Relaxed surfaces of BiTaO4 (Pnna)

Miller indices refer to the conventional cell with roughly a = 5.6 Å, b = 11.8 Å, c = 5.0 Å. A slab's termination, or an adsorbate's site, needn't be the most stable one. Unless it was free, the lattice is the bulk crystal's, which may come from another functional.

A (010) slab with OH added as an adsorbate (4 Bi, 1 H, 17 O and 4 Ta atoms, net moment 1 μB), relaxed in r2SCAN with the first 17 atoms held:
26
Lattice="4.9846 0 0 0 5.6596 0 0 0 26.7009" pbc="T T F"
Bi 4.008 4.528 6.873
O 3.193 2.586 7.286
O 2.143 5.216 7.423
O 4.774 0.585 8.456
O 0.085 3.673 8.557
Ta 3.746 2.092 9.027
Ta 1.398 5.025 9.196
O 2.314 1.022 9.764
O 2.629 3.744 9.765
O 4.604 2.357 10.851
O 0.525 5.165 11
Bi 1.062 1.441 12.119
Bi 3.922 4.219 12.082
O 4.46 0.494 13.201
O 0.38 3.302 13.35
O 2.356 1.916 14.436
O 2.67 4.638 14.437
Ta 3.613 0.559 15.068
Ta 1.226 3.557 15.154
O 4.732 2.185 15.552
O 0.176 5.047 15.584
O 2.947 0.455 16.844
O 1.766 3.159 16.941
H 4.375 3.08 17.851
Bi 2.267 1.714 18.314
O 4.148 2.569 18.643

A (010) slab (4 Bi, 16 O and 4 Ta atoms), relaxed in HSE06+D4 with the first 17 atoms held:
24
Lattice="4.9846 0 0 0 5.6596 0 0 0 26.7009" pbc="T T F"
Bi 4.008 4.528 6.873
O 3.193 2.586 7.286
O 2.143 5.216 7.423
O 4.774 0.585 8.456
O 0.085 3.673 8.557
Ta 3.746 2.092 9.027
Ta 1.398 5.025 9.196
O 2.314 1.022 9.764
O 2.629 3.744 9.765
O 4.604 2.357 10.851
O 0.525 5.165 11
Bi 1.062 1.441 12.119
Bi 3.922 4.219 12.082
O 4.46 0.494 13.201
O 0.38 3.302 13.35
O 2.356 1.916 14.436
O 2.67 4.638 14.437
Ta 3.587 0.635 14.995
Ta 1.238 3.567 15.162
O 4.904 1.982 15.624
O 0.212 5.075 15.72
O 2.843 0.447 16.761
O 1.781 3.068 16.898
Bi 0.981 1.13 17.29
